Relaxed surfaces of IrTiO4 (Cmmm)

Miller indices refer to the conventional cell with roughly a = 6.4 Å, b = 6.4 Å, c = 3.1 Å. A slab's termination, or an adsorbate's site, needn't be the most stable one. Unless it was free, the lattice is the bulk crystal's, which may come from another functional.

A (010) slab (4 Ir, 16 O and 4 Ti atoms, net moment 2.3 μB), relaxed in r2SCAN:
24
Lattice="3.0643 0 0 0 6.4244 0 0 0 26.9038" pbc="T T F"
O 1.532 0 7.301
Ir 0 0 8.471
O 0 2.013 8.483
O 0 4.412 8.483
Ti 1.532 3.212 8.791
O 1.532 0 9.792
O 1.532 3.212 10.593
Ti 1.532 0 11.742
O 0 1.235 11.814
O 0 5.189 11.814
Ir 0 3.212 11.912
O 1.532 3.212 13.149
O 1.532 0 13.754
Ir 0 0 14.992
O 0 1.977 15.089
O 0 4.447 15.089
Ti 1.532 3.212 15.161
O 1.532 0 16.311
O 1.532 3.212 17.112
Ti 1.532 0 18.113
O 0 1.2 18.421
Ir 0 3.212 18.433
O 0 5.225 18.421
O 1.532 3.212 19.603
